Relaxed structures from a DFT study of HCOOH adsorbed on bare Ru(0001)

They can include metastable forms and reference structures, such as a clean host or a free molecule. Learned potentials proposed many of the starting structures, and made any amorphous part.

A slab (CH2O2Ru64), relaxed in r2SCAN+rVV10 with the first 32 atoms held:
69
Lattice="10.788 0 0 -5.394 9.3427 0 0 0 23" pbc="T T F"
Ru 0 1.557 5
Ru 2.697 1.557 5
Ru 5.394 1.557 5
Ru 8.091 1.557 5
Ru -1.349 3.893 5
Ru 1.349 3.893 5
Ru 4.045 3.893 5
Ru 6.743 3.893 5
Ru -2.697 6.229 5
Ru 0 6.229 5
Ru 2.697 6.229 5
Ru 5.394 6.229 5
Ru -4.045 8.564 5
Ru -1.349 8.564 5
Ru 1.349 8.564 5
Ru 4.045 8.564 5
Ru 1.349 0.779 7.126
Ru 4.045 0.779 7.126
Ru 6.743 0.779 7.126
Ru 9.44 0.779 7.126
Ru 0 3.114 7.126
Ru 2.697 3.114 7.126
Ru 5.394 3.114 7.126
Ru 8.091 3.114 7.126
Ru -1.349 5.45 7.126
Ru 1.349 5.45 7.126
Ru 4.045 5.45 7.126
Ru 6.743 5.45 7.126
Ru -2.697 7.786 7.126
Ru 0 7.786 7.126
Ru 2.697 7.786 7.126
Ru 5.394 7.786 7.126
Ru 0.007 1.552 9.235
Ru 2.706 1.551 9.248
Ru 5.405 1.553 9.243
Ru -1.338 3.888 9.248
Ru 1.356 3.889 9.245
Ru 6.751 3.889 9.25
Ru -2.689 6.221 9.237
Ru 0.01 6.221 9.246
Ru 2.708 6.224 9.241
Ru 5.404 6.225 9.249
Ru -1.341 8.559 9.246
Ru 4.057 8.56 9.249
Ru 8.101 1.552 9.252
Ru 4.055 3.89 9.252
Ru -4.036 8.56 9.257
Ru 1.36 8.557 9.252
Ru 1.368 0.806 11.292
Ru 4.046 0.773 11.298
Ru 6.75 0.774 11.295
Ru 9.433 0.797 11.29
Ru 0.006 3.102 11.298
Ru 2.696 3.109 11.296
Ru 5.399 3.114 11.296
Ru 8.099 3.115 11.298
Ru 1.356 5.449 11.296
Ru 4.043 5.419 11.289
Ru 6.759 5.426 11.29
Ru -1.35 5.454 11.298
Ru -2.662 7.78 11.29
Ru -0.001 7.779 11.297
Ru 2.676 7.789 11.288
Ru 5.4 7.785 11.356
H -3.598 8.824 13.38
O 5.13 7.634 13.495
C 5.819 8.035 14.43
O -3.846 8.683 14.351
H 5.502 7.855 15.461

A slab (CH2O2Ru64), relaxed in r2SCAN+rVV10 with the first 32 atoms held:
69
Lattice="10.788 0 0 -5.394 9.3427 0 0 0 23" pbc="T T F"
Ru 0 1.557 5
Ru 2.697 1.557 5
Ru 5.394 1.557 5
Ru 8.091 1.557 5
Ru -1.349 3.893 5
Ru 1.349 3.893 5
Ru 4.045 3.893 5
Ru 6.743 3.893 5
Ru -2.697 6.229 5
Ru 0 6.229 5
Ru 2.697 6.229 5
Ru 5.394 6.229 5
Ru -4.045 8.564 5
Ru -1.349 8.564 5
Ru 1.349 8.564 5
Ru 4.045 8.564 5
Ru 1.349 0.779 7.126
Ru 4.045 0.779 7.126
Ru 6.743 0.779 7.126
Ru 9.44 0.779 7.126
Ru 0 3.114 7.126
Ru 2.697 3.114 7.126
Ru 5.394 3.114 7.126
Ru 8.091 3.114 7.126
Ru -1.349 5.45 7.126
Ru 1.349 5.45 7.126
Ru 4.045 5.45 7.126
Ru 6.743 5.45 7.126
Ru -2.697 7.786 7.126
Ru 0 7.786 7.126
Ru 2.697 7.786 7.126
Ru 5.394 7.786 7.126
Ru 0.009 1.549 9.241
Ru 8.096 1.549 9.241
Ru 2.708 1.551 9.229
Ru 5.405 1.551 9.249
Ru 1.36 3.89 9.247
Ru 0.008 6.221 9.243
Ru -4.033 8.559 9.228
Ru -1.342 8.561 9.246
Ru 1.356 8.561 9.243
Ru 4.051 8.564 9.244
Ru -1.335 3.893 9.257
Ru 4.061 3.895 9.25
Ru 6.755 3.888 9.252
Ru -2.686 6.222 9.252
Ru 2.705 6.223 9.251
Ru 5.403 6.218 9.262
Ru 9.444 0.728 11.322
Ru 1.366 0.788 11.346
Ru 4.051 0.768 11.294
Ru 6.727 0.776 11.292
Ru 0.023 3.12 11.319
Ru 2.736 3.128 11.284
Ru 5.407 3.108 11.297
Ru 8.069 3.125 11.286
Ru 4.047 5.441 11.298
Ru 6.763 5.429 11.301
Ru -1.356 5.469 11.3
Ru 1.359 5.463 11.292
Ru -2.679 7.783 11.293
Ru -0.003 7.781 11.299
Ru 2.678 7.759 11.289
Ru 5.384 7.763 11.295
O 10.112 0.482 13.247
C 0.506 1.11 13.261
O 0.294 2.575 13.417
H -0.536 2.681 13.912
H 1.165 0.797 14.081

A slab (CH2O2Ru64), relaxed in r2SCAN+rVV10 with the first 32 atoms held:
69
Lattice="10.788 0 0 -5.394 9.3427 0 0 0 23" pbc="T T F"
Ru 0 1.557 5
Ru 2.697 1.557 5
Ru 5.394 1.557 5
Ru 8.091 1.557 5
Ru -1.349 3.893 5
Ru 1.349 3.893 5
Ru 4.045 3.893 5
Ru 6.743 3.893 5
Ru -2.697 6.229 5
Ru 0 6.229 5
Ru 2.697 6.229 5
Ru 5.394 6.229 5
Ru -4.045 8.564 5
Ru -1.349 8.564 5
Ru 1.349 8.564 5
Ru 4.045 8.564 5
Ru 1.349 0.779 7.126
Ru 4.045 0.779 7.126
Ru 6.743 0.779 7.126
Ru 9.44 0.779 7.126
Ru 0 3.114 7.126
Ru 2.697 3.114 7.126
Ru 5.394 3.114 7.126
Ru 8.091 3.114 7.126
Ru -1.349 5.45 7.126
Ru 1.349 5.45 7.126
Ru 4.045 5.45 7.126
Ru 6.743 5.45 7.126
Ru -2.697 7.786 7.126
Ru 0 7.786 7.126
Ru 2.697 7.786 7.126
Ru 5.394 7.786 7.126
Ru 8.103 1.55 9.244
Ru 2.705 1.554 9.239
Ru 5.394 1.551 9.249
Ru 1.36 3.891 9.242
Ru 4.056 3.892 9.241
Ru 0.009 6.221 9.244
Ru 2.703 6.216 9.245
Ru -4.042 8.554 9.248
Ru -1.342 8.562 9.244
Ru 1.357 8.558 9.245
Ru 4.056 8.562 9.241
Ru 0.008 1.55 9.258
Ru -1.35 3.89 9.25
Ru 6.748 3.882 9.254
Ru -2.684 6.224 9.258
Ru 5.395 6.223 9.256
Ru 1.365 0.734 11.336
Ru 4.089 0.759 11.285
Ru 6.753 0.776 11.295
Ru 9.406 0.755 11.291
Ru -0.033 3.144 11.316
Ru 5.406 3.109 11.292
Ru 8.08 3.107 11.29
Ru 6.749 5.445 11.296
Ru -1.352 5.459 11.291
Ru 1.356 5.491 11.288
Ru 4.051 5.453 11.296
Ru -2.688 7.761 11.289
Ru 0.004 7.78 11.291
Ru 2.702 7.785 11.295
Ru 5.385 7.772 11.289
Ru 2.722 3.129 11.39
C 1.636 2.298 13.054
H 2.636 2.968 13.232
O 1.656 1.083 13.438
O 0.538 3.07 13.519
H -0.051 2.449 13.983

A slab (CH2O2Ru64), relaxed in r2SCAN+rVV10 with the first 32 atoms held:
69
Lattice="10.788 0 0 -5.394 9.3427 0 0 0 23" pbc="T T F"
Ru 0 1.557 5
Ru 2.697 1.557 5
Ru 5.394 1.557 5
Ru 8.091 1.557 5
Ru -1.349 3.893 5
Ru 1.349 3.893 5
Ru 4.045 3.893 5
Ru 6.743 3.893 5
Ru -2.697 6.229 5
Ru 0 6.229 5
Ru 2.697 6.229 5
Ru 5.394 6.229 5
Ru -4.045 8.564 5
Ru -1.349 8.564 5
Ru 1.349 8.564 5
Ru 4.045 8.564 5
Ru 1.349 0.779 7.126
Ru 4.045 0.779 7.126
Ru 6.743 0.779 7.126
Ru 9.44 0.779 7.126
Ru 0 3.114 7.126
Ru 2.697 3.114 7.126
Ru 5.394 3.114 7.126
Ru 8.091 3.114 7.126
Ru -1.349 5.45 7.126
Ru 1.349 5.45 7.126
Ru 4.045 5.45 7.126
Ru 6.743 5.45 7.126
Ru -2.697 7.786 7.126
Ru 0 7.786 7.126
Ru 2.697 7.786 7.126
Ru 5.394 7.786 7.126
Ru 2.699 1.559 9.24
Ru 8.101 1.551 9.248
Ru 1.367 3.887 9.24
Ru 4.058 3.893 9.211
Ru 6.753 3.885 9.249
Ru 0.007 6.223 9.247
Ru 5.401 6.224 9.246
Ru -4.045 8.548 9.244
Ru -1.341 8.56 9.248
Ru 1.351 8.558 9.246
Ru 4.054 8.56 9.245
Ru 0.004 1.549 9.251
Ru 5.396 1.554 9.259
Ru -1.357 3.891 9.253
Ru -2.681 6.224 9.257
Ru 2.706 6.218 9.252
Ru 1.369 0.759 11.313
Ru 4.067 0.785 11.298
Ru 6.758 0.772 11.302
Ru 9.41 0.753 11.29
Ru 0.002 3.129 11.312
Ru 5.396 3.113 11.287
Ru 8.061 3.107 11.296
Ru 4.045 5.442 11.293
Ru 6.749 5.446 11.294
Ru -1.358 5.461 11.294
Ru 1.367 5.482 11.292
Ru -2.692 7.75 11.288
Ru 0.006 7.776 11.3
Ru 2.696 7.789 11.299
Ru 5.38 7.757 11.292
Ru 2.671 3.107 11.366
O 1.819 1.137 13.271
C 1.929 2.47 13.263
O 0.568 3.076 13.418
H 0.039 2.417 13.899
H 2.543 2.873 14.08

A slab (CH2O2Ru64), relaxed in r2SCAN+rVV10 with the first 32 atoms held:
69
Lattice="10.788 0 0 -5.394 9.3427 0 0 0 23" pbc="T T F"
Ru 0 1.557 5
Ru 2.697 1.557 5
Ru 5.394 1.557 5
Ru 8.091 1.557 5
Ru -1.349 3.893 5
Ru 1.349 3.893 5
Ru 4.045 3.893 5
Ru 6.743 3.893 5
Ru -2.697 6.229 5
Ru 0 6.229 5
Ru 2.697 6.229 5
Ru 5.394 6.229 5
Ru -4.045 8.564 5
Ru -1.349 8.564 5
Ru 1.349 8.564 5
Ru 4.045 8.564 5
Ru 1.349 0.779 7.126
Ru 4.045 0.779 7.126
Ru 6.743 0.779 7.126
Ru 9.44 0.779 7.126
Ru 0 3.114 7.126
Ru 2.697 3.114 7.126
Ru 5.394 3.114 7.126
Ru 8.091 3.114 7.126
Ru -1.349 5.45 7.126
Ru 1.349 5.45 7.126
Ru 4.045 5.45 7.126
Ru 6.743 5.45 7.126
Ru -2.697 7.786 7.126
Ru 0 7.786 7.126
Ru 2.697 7.786 7.126
Ru 5.394 7.786 7.126
Ru 2.697 1.544 9.239
Ru 0.005 1.551 9.228
Ru -1.339 3.893 9.249
Ru 4.055 3.887 9.245
Ru -2.687 6.221 9.247
Ru 0.009 6.229 9.244
Ru 2.706 6.226 9.242
Ru 5.402 6.225 9.245
Ru -4.048 8.557 9.233
Ru -1.339 8.566 9.248
Ru 1.357 8.561 9.243
Ru 4.055 8.566 9.239
Ru 5.41 1.55 9.254
Ru 8.098 1.553 9.253
Ru 1.358 3.885 9.256
Ru 6.747 3.891 9.253
Ru 4.066 0.787 11.327
Ru 6.771 0.768 11.293
Ru 9.435 0.782 11.293
Ru -0.011 3.128 11.29
Ru 2.693 3.141 11.294
Ru 5.428 3.132 11.286
Ru 8.094 3.116 11.293
Ru 6.75 5.441 11.297
Ru -1.342 5.46 11.292
Ru 1.351 5.467 11.292
Ru 4.054 5.46 11.287
Ru -2.67 7.736 11.302
Ru 0.006 7.778 11.291
Ru 2.708 7.788 11.295
Ru 5.359 7.758 11.319
Ru 1.357 0.813 11.423
H -4.089 8.575 12.334
C 2.187 1.381 13.181
O 3.445 1.284 13.329
O 1.476 1.728 14.253
H 2.093 1.852 14.997

A slab (CH2O2Ru64), relaxed in r2SCAN+rVV10 with the first 32 atoms held:
69
Lattice="10.788 0 0 -5.394 9.3427 0 0 0 23" pbc="T T F"
Ru 0 1.557 5
Ru 2.697 1.557 5
Ru 5.394 1.557 5
Ru 8.091 1.557 5
Ru -1.349 3.893 5
Ru 1.349 3.893 5
Ru 4.045 3.893 5
Ru 6.743 3.893 5
Ru -2.697 6.229 5
Ru 0 6.229 5
Ru 2.697 6.229 5
Ru 5.394 6.229 5
Ru -4.045 8.564 5
Ru -1.349 8.564 5
Ru 1.349 8.564 5
Ru 4.045 8.564 5
Ru 1.349 0.779 7.126
Ru 4.045 0.779 7.126
Ru 6.743 0.779 7.126
Ru 9.44 0.779 7.126
Ru 0 3.114 7.126
Ru 2.697 3.114 7.126
Ru 5.394 3.114 7.126
Ru 8.091 3.114 7.126
Ru -1.349 5.45 7.126
Ru 1.349 5.45 7.126
Ru 4.045 5.45 7.126
Ru 6.743 5.45 7.126
Ru -2.697 7.786 7.126
Ru 0 7.786 7.126
Ru 2.697 7.786 7.126
Ru 5.394 7.786 7.126
Ru 2.701 1.541 9.223
Ru 5.398 1.558 9.245
Ru 8.098 1.553 9.243
Ru -1.34 3.89 9.24
Ru 4.048 3.886 9.239
Ru 0.006 6.233 9.25
Ru 2.697 6.227 9.241
Ru -4.04 8.553 9.235
Ru 1.355 8.562 9.243
Ru 4.052 8.559 9.245
Ru 0.016 1.557 9.253
Ru 1.361 3.882 9.252
Ru 6.751 3.891 9.254
Ru -2.687 6.22 9.254
Ru 5.406 6.227 9.255
Ru -1.336 8.559 9.252
Ru 1.346 0.745 11.308
Ru 4.063 0.776 11.292
Ru 6.744 0.782 11.293
Ru 9.435 0.779 11.296
Ru -0.05 3.093 11.308
Ru 5.414 3.105 11.298
Ru 8.098 3.109 11.294
Ru 6.764 5.447 11.3
Ru -1.354 5.451 11.29
Ru 1.36 5.468 11.321
Ru 4.081 5.484 11.289
Ru -2.688 7.787 11.292
Ru -0.01 7.81 11.292
Ru 2.713 7.813 11.286
Ru 5.399 7.795 11.288
Ru 2.728 3.147 11.419
H 1.378 2.299 12.341
C 2.729 4.126 13.198
O 1.982 5.133 13.361
O 3.387 3.674 14.265
H 3.152 4.239 15.023

A slab (CH2O2Ru64), relaxed in rev-vdW-DF2 with the first 32 atoms held:
69
Lattice="10.8452 0 0 -5.4226 9.3922 0 0 0 23.1219" pbc="T T F"
Ru 0 1.565 5.027
Ru 2.711 1.565 5.027
Ru 5.423 1.565 5.027
Ru 8.134 1.565 5.027
Ru -1.356 3.914 5.027
Ru 1.356 3.914 5.027
Ru 4.066 3.914 5.027
Ru 6.779 3.914 5.027
Ru -2.711 6.262 5.027
Ru 0 6.262 5.027
Ru 2.711 6.262 5.027
Ru 5.423 6.262 5.027
Ru -4.066 8.609 5.027
Ru -1.356 8.609 5.027
Ru 1.356 8.609 5.027
Ru 4.066 8.609 5.027
Ru 1.356 0.783 7.164
Ru 4.066 0.783 7.164
Ru 6.779 0.783 7.164
Ru 9.49 0.783 7.164
Ru 0 3.131 7.164
Ru 2.711 3.131 7.164
Ru 5.423 3.131 7.164
Ru 8.134 3.131 7.164
Ru -1.356 5.479 7.164
Ru 1.356 5.479 7.164
Ru 4.066 5.479 7.164
Ru 6.779 5.479 7.164
Ru -2.711 7.827 7.164
Ru 0 7.827 7.164
Ru 2.711 7.827 7.164
Ru 5.423 7.827 7.164
Ru 0.005 1.561 9.283
Ru 2.718 1.56 9.295
Ru 5.431 1.562 9.29
Ru 8.142 1.561 9.299
Ru -1.348 3.91 9.296
Ru 1.361 3.911 9.292
Ru 4.074 3.912 9.299
Ru 6.784 3.912 9.297
Ru -2.706 6.256 9.285
Ru 0.007 6.256 9.294
Ru 2.72 6.258 9.289
Ru 5.431 6.26 9.298
Ru -4.06 8.607 9.305
Ru -1.351 8.605 9.294
Ru 1.365 8.604 9.299
Ru 4.076 8.606 9.298
Ru 2.687 7.83 11.349
Ru 1.373 0.809 11.353
Ru 4.067 0.779 11.359
Ru 6.784 0.779 11.356
Ru 9.482 0.803 11.352
Ru 0.004 3.12 11.359
Ru 2.71 3.127 11.357
Ru 5.426 3.131 11.357
Ru 8.14 3.132 11.359
Ru 4.061 5.449 11.35
Ru -1.359 5.483 11.359
Ru 1.362 5.48 11.357
Ru 6.794 5.457 11.352
Ru -2.68 7.823 11.352
Ru -0.002 7.822 11.357
Ru 5.429 7.828 11.42
H -3.611 8.89 13.455
O 5.16 7.686 13.566
O -3.869 8.752 14.436
C 5.848 8.096 14.51
H 5.521 7.917 15.546

A slab (CH2O2Ru64), relaxed in vdW-DF2 with the first 32 atoms held:
69
Lattice="11.1785 0 0 -5.5893 9.6809 0 0 0 23.8326" pbc="T T F"
Ru 0 1.613 5.181
Ru 2.795 1.613 5.181
Ru 5.589 1.613 5.181
Ru 8.384 1.613 5.181
Ru -1.398 4.034 5.181
Ru 1.398 4.034 5.181
Ru 4.191 4.034 5.181
Ru 6.987 4.034 5.181
Ru -2.795 6.455 5.181
Ru 0 6.455 5.181
Ru 2.795 6.455 5.181
Ru 5.589 6.455 5.181
Ru -4.191 8.874 5.181
Ru -1.398 8.874 5.181
Ru 1.398 8.874 5.181
Ru 4.191 8.874 5.181
Ru 1.398 0.807 7.384
Ru 4.191 0.807 7.384
Ru 6.987 0.807 7.384
Ru 9.782 0.807 7.384
Ru 0 3.227 7.384
Ru 2.795 3.227 7.384
Ru 5.589 3.227 7.384
Ru 8.384 3.227 7.384
Ru -1.398 5.647 7.384
Ru 1.398 5.647 7.384
Ru 4.191 5.647 7.384
Ru 6.987 5.647 7.384
Ru -2.795 8.068 7.384
Ru 0 8.068 7.384
Ru 2.795 8.068 7.384
Ru 5.589 8.068 7.384
Ru 0.004 1.609 9.569
Ru 2.801 1.608 9.581
Ru 5.598 1.611 9.575
Ru 8.392 1.609 9.584
Ru -1.389 4.03 9.581
Ru 1.401 4.031 9.577
Ru 4.199 4.032 9.584
Ru 6.992 4.032 9.582
Ru -2.79 6.448 9.569
Ru 0.007 6.448 9.579
Ru 2.803 6.451 9.574
Ru 5.597 6.453 9.586
Ru -4.187 8.87 9.595
Ru -1.393 8.87 9.579
Ru 1.406 8.869 9.584
Ru 4.202 8.87 9.586
Ru 1.418 0.835 11.7
Ru 4.19 0.802 11.705
Ru 6.993 0.803 11.703
Ru 9.772 0.829 11.698
Ru 0.004 3.215 11.706
Ru 2.792 3.224 11.703
Ru 5.592 3.228 11.703
Ru 8.391 3.228 11.705
Ru 1.404 5.649 11.703
Ru 4.184 5.614 11.696
Ru 7.004 5.622 11.698
Ru -1.402 5.652 11.705
Ru -2.759 8.065 11.698
Ru -0.002 8.061 11.704
Ru 2.767 8.071 11.695
Ru 5.596 8.069 11.773
O 5.348 7.921 14.041
H -3.726 9.114 14.004
C 6.025 8.298 15.001
O -3.998 8.953 14.956
H 5.705 8.108 16.028

A slab (CH2O2Ru64), relaxed in rev-vdW-DF2 with the first 32 atoms held:
69
Lattice="10.8452 0 0 -5.4226 9.3922 0 0 0 23.1219" pbc="T T F"
Ru 0 1.565 5.027
Ru 2.711 1.565 5.027
Ru 5.423 1.565 5.027
Ru 8.134 1.565 5.027
Ru -1.356 3.914 5.027
Ru 1.356 3.914 5.027
Ru 4.066 3.914 5.027
Ru 6.779 3.914 5.027
Ru -2.711 6.262 5.027
Ru 0 6.262 5.027
Ru 2.711 6.262 5.027
Ru 5.423 6.262 5.027
Ru -4.066 8.609 5.027
Ru -1.356 8.609 5.027
Ru 1.356 8.609 5.027
Ru 4.066 8.609 5.027
Ru 1.356 0.783 7.164
Ru 4.066 0.783 7.164
Ru 6.779 0.783 7.164
Ru 9.49 0.783 7.164
Ru 0 3.131 7.164
Ru 2.711 3.131 7.164
Ru 5.423 3.131 7.164
Ru 8.134 3.131 7.164
Ru -1.356 5.479 7.164
Ru 1.356 5.479 7.164
Ru 4.066 5.479 7.164
Ru 6.779 5.479 7.164
Ru -2.711 7.827 7.164
Ru 0 7.827 7.164
Ru 2.711 7.827 7.164
Ru 5.423 7.827 7.164
Ru 0.014 1.566 9.299
Ru 2.714 1.55 9.273
Ru 5.424 1.567 9.291
Ru 8.139 1.562 9.291
Ru -1.348 3.912 9.288
Ru 1.366 3.904 9.3
Ru 4.069 3.908 9.287
Ru 6.785 3.912 9.3
Ru -2.702 6.254 9.301
Ru 0.003 6.266 9.298
Ru 2.71 6.261 9.29
Ru 5.432 6.26 9.302
Ru -4.062 8.599 9.282
Ru -1.345 8.606 9.3
Ru 1.361 8.607 9.29
Ru 4.071 8.606 9.293
Ru 5.426 7.835 11.348
Ru 2.725 7.855 11.349
Ru 1.352 0.75 11.368
Ru 4.084 0.782 11.353
Ru 6.779 0.786 11.354
Ru 9.483 0.783 11.357
Ru -0.052 3.11 11.369
Ru 5.442 3.123 11.358
Ru 8.139 3.125 11.354
Ru -1.362 5.48 11.351
Ru 1.361 5.497 11.382
Ru 4.105 5.511 11.351
Ru 6.796 5.476 11.36
Ru -2.704 7.829 11.353
Ru -0.009 7.852 11.353
Ru 2.742 3.166 11.475
H 1.379 2.311 12.406
C 2.731 4.148 13.266
O 1.954 5.143 13.432
O 3.392 3.699 14.341
H 3.138 4.26 15.111

A slab (CH2O2Ru64), relaxed in vdW-DF2 with the first 32 atoms held:
69
Lattice="11.1785 0 0 -5.5893 9.6809 0 0 0 23.8326" pbc="T T F"
Ru 0 1.613 5.181
Ru 2.795 1.613 5.181
Ru 5.589 1.613 5.181
Ru 8.384 1.613 5.181
Ru -1.398 4.034 5.181
Ru 1.398 4.034 5.181
Ru 4.191 4.034 5.181
Ru 6.987 4.034 5.181
Ru -2.795 6.455 5.181
Ru 0 6.455 5.181
Ru 2.795 6.455 5.181
Ru 5.589 6.455 5.181
Ru -4.191 8.874 5.181
Ru -1.398 8.874 5.181
Ru 1.398 8.874 5.181
Ru 4.191 8.874 5.181
Ru 1.398 0.807 7.384
Ru 4.191 0.807 7.384
Ru 6.987 0.807 7.384
Ru 9.782 0.807 7.384
Ru 0 3.227 7.384
Ru 2.795 3.227 7.384
Ru 5.589 3.227 7.384
Ru 8.384 3.227 7.384
Ru -1.398 5.647 7.384
Ru 1.398 5.647 7.384
Ru 4.191 5.647 7.384
Ru 6.987 5.647 7.384
Ru -2.795 8.068 7.384
Ru 0 8.068 7.384
Ru 2.795 8.068 7.384
Ru 5.589 8.068 7.384
Ru 0.015 1.614 9.586
Ru 2.798 1.603 9.559
Ru 5.59 1.616 9.576
Ru 8.387 1.612 9.575
Ru -1.392 4.032 9.571
Ru 1.411 4.023 9.59
Ru 4.191 4.025 9.572
Ru 6.993 4.033 9.586
Ru -2.785 6.447 9.585
Ru 0.006 6.46 9.588
Ru 2.792 6.452 9.577
Ru 5.601 6.456 9.585
Ru -4.187 8.863 9.563
Ru -1.387 8.872 9.585
Ru 1.403 8.872 9.575
Ru 4.195 8.871 9.576
Ru 1.394 0.757 11.717
Ru 4.208 0.815 11.7
Ru 6.987 0.81 11.699
Ru 9.769 0.805 11.702
Ru -0.072 3.206 11.715
Ru 5.602 3.217 11.704
Ru 8.39 3.223 11.7
Ru -1.403 5.645 11.696
Ru 7.004 5.646 11.704
Ru 1.397 5.674 11.736
Ru 4.244 5.683 11.683
Ru -2.788 8.072 11.698
Ru -0.01 8.097 11.7
Ru 2.81 8.094 11.694
Ru 5.593 8.084 11.694
Ru 2.839 3.27 11.872
H 1.407 2.365 12.71
C 2.721 4.223 13.728
O 1.969 5.231 13.879
O 3.342 3.725 14.827
H 3.079 4.267 15.604
